Relaxed surfaces of NiSi3P4 (I-42m)

Miller indices refer to the conventional cell with roughly a = 5.2 Å, c = 10.3 Å. A slab's termination, or an adsorbate's site, needn't be the most stable one. Unless it was free, the lattice is the bulk crystal's, which may come from another functional.

A (102) slab (6 Ni, 24 P and 18 Si atoms), relaxed in r2SCAN:
48
Lattice="5.1699 0 0 0 14.6425 0 0 0 23.2895" pbc="T T F"
P 1.363 14.603 6.41
P 1.441 7.157 6.92
P 1.363 3.583 7.04
P 1.177 11.024 7.042
Si 2.061 1.541 7.733
Ni 1.965 9.101 7.738
Si 1.991 12.977 7.741
Si 2.254 5.441 8.092
Si 0.259 7.583 8.743
Ni 0.464 14.635 8.652
Si 0.042 3.593 8.834
P 3.805 9.185 8.848
P 4.022 1.617 8.891
Si 0.033 10.968 8.899
P 3.988 12.97 8.941
P 4.217 5.577 9.005
Ni 2.592 5.465 10.469
P 1.368 14.622 10.632
P 1.418 3.655 10.655
P 1.368 7.275 10.708
Si 2.718 1.784 10.752
Si 2.584 9.182 10.768
Si 2.704 12.824 10.798
P 1.228 11.045 10.934
P 3.813 5.443 12.355
Si 0.134 0.061 12.537
Si 0.119 3.664 12.491
Si 5.168 7.306 12.522
P 3.953 9.213 12.581
P 4.003 12.833 12.634
P 3.953 1.866 12.657
Ni 0.007 11.022 12.821
P 1.404 3.518 14.348
P 1.632 10.91 14.285
P 1.437 0.229 14.398
Si 2.618 5.52 14.391
P 1.22 7.303 14.442
Si 2.844 8.904 14.547
Si 2.627 12.895 14.456
Ni 3.049 1.853 14.638
Si 4.839 11.047 15.198
Si 4.576 3.511 15.548
Si 4.645 0.304 15.556
Ni 4.55 7.387 15.552
P 3.761 5.464 16.247
P 3.947 12.905 16.25
P 4.026 9.33 16.369
P 3.948 1.885 16.88

A (110) slab (3 Ni, 12 P and 9 Si atoms), relaxed in r2SCAN with the first 8 atoms held:
24
Lattice="6.3432 0 0 -2.1297 5.975 0 0 0 23.1831" pbc="T T F"
P 3.112 2.279 10.646
Si 3.172 0 10.71
Si -1.065 2.988 10.71
P -1.125 5.266 10.774
Ni 0 0 12.537
P 0.012 2.15 12.537
Si 2.107 2.988 12.537
P 2.192 5.242 12.537
P 3.171 2.237 6.362
P -1.235 5.344 6.973
Si 2.752 0.557 7.724
Si 4.613 3.196 7.724
Ni 2.408 2.775 8.592
Si 6.277 0.046 8.874
P 0.073 2.319 8.853
P 2.053 5.127 8.853
P -0.962 5.152 14.195
P 3.201 2.216 14.348
Si -0.943 2.923 14.437
Si 1.144 5.881 14.437
Si 6.017 0.23 15.357
Ni 1.719 3.261 15.449
P 0.03 2.191 16.26
P 2.16 5.211 16.26

A (103) slab (8 Ni, 32 P and 24 Si atoms), relaxed in r2SCAN:
64
Lattice="5.1699 0 0 0 18.6558 0 0 0 25.4725" pbc="T T F"
P 3.913 1.922 7.264
P 1.209 11.297 7.276
P 3.953 5.545 7.377
P 1.41 15.089 7.738
Ni 4.301 18.522 7.976
Si 4.625 3.716 8.366
Si 1.925 13.07 8.354
Si 2.904 16.7 8.352
P 1.228 18.327 8.632
P 3.81 8.94 8.653
Si 2.657 1.435 9.018
Si 4.645 6.863 8.96
Si 0.03 10.794 9.03
P 1.452 3.43 9.522
P 3.931 12.686 9.539
Ni 3.048 5.137 9.595
Ni 0.293 14.323 9.642
P 1.426 6.695 10.159
P 4.033 16.013 10.215
Si 2.588 8.683 10.511
Si 5.156 17.97 10.498
P 3.851 1.138 11.015
P 1.25 10.444 11.004
Si 0.143 2.887 11.316
Si 2.684 12.198 11.353
P 3.945 4.676 11.55
P 1.292 13.986 11.557
Si 0.103 6.462 12.027
Si 2.63 15.781 12.01
P 3.973 8.336 12.323
P 1.395 17.703 12.311
Ni 2.636 0.762 12.736
Ni 0.051 10.029 12.736
P 1.388 2.456 13.149
P 3.98 11.744 13.162
Si 2.688 4.33 13.446
Si 0.045 13.667 13.462
P 1.36 6.116 13.923
P 3.876 15.461 13.916
Si 0.099 17.25 14.12
Si 2.728 7.905 14.156
P 3.835 0.348 14.469
P 1.266 9.654 14.457
Si 0.003 2.109 14.962
Si 2.571 11.478 14.974
P 4.011 4.096 15.314
P 1.448 13.435 15.257
Ni 2.878 15.125 15.831
Ni 0.463 5.655 15.878
P 1.347 16.762 15.933
P 4.037 7.362 15.951
Si 2.615 18.654 16.442
Si 2.06 3.929 16.512
Si 0.072 9.356 16.455
P 1.225 1.852 16.82
P 3.813 11.12 16.84
Si 2.04 7.076 17.106
Si 0.319 12.748 17.12
Si 4.509 16.378 17.119
Ni 1.716 10.926 17.496
P 3.995 14.358 17.734
P 1.368 5.247 18.096
P 1.328 8.87 18.209
P 3.794 18.151 18.197

A (211) slab (5 Ni, 20 P and 15 Si atoms), relaxed in r2SCAN with the first 16 atoms held:
40
Lattice="6.3432 0 0 0.0229 9.6794 0 0 0 25.0152" pbc="T T F"
Si 1.065 2.076 10.375
P 5.241 2.708 10.702
Si 0.023 8.299 10.939
P 4.271 9.074 11.255
Si 5.301 4.842 11.503
P 3.134 5.522 11.712
Ni 4.236 1.386 12.067
P 2.215 2.064 12.344
Si 3.195 7.608 12.632
P 1.028 8.24 12.958
Si 2.13 4.152 13.196
P 0.035 4.927 13.512
Si 1.065 0.695 13.76
P 5.241 1.376 13.968
Ni 0.023 6.918 14.324
P 4.345 7.597 14.601
P 5.092 4.199 7.26
Si 0.555 2.786 7.411
Ni 0.038 0.713 7.736
P 4.198 0.715 7.658
P 2.959 7.135 8.018
Si 4.16 2.685 8.642
Si 4.585 5.874 8.695
P 2.075 3.56 9.007
Si 3.297 9.011 9.183
P 1.107 9.673 9.473
Ni 2.375 5.64 9.648
P 0.106 6.205 10.049
Si 5.41 3.428 14.959
P 3.218 4.154 15.262
Si 4.255 9.609 15.517
P 2.047 0.551 15.777
Ni 1.96 2.687 16.126
Si 0.792 8.305 16.132
Si 3.408 6.315 16.185
Si 0.224 5.895 16.449
P 0.187 3.693 16.838
P 5.356 8.945 17.437
P 1.843 6.961 17.609
P 4.946 6.722 17.777
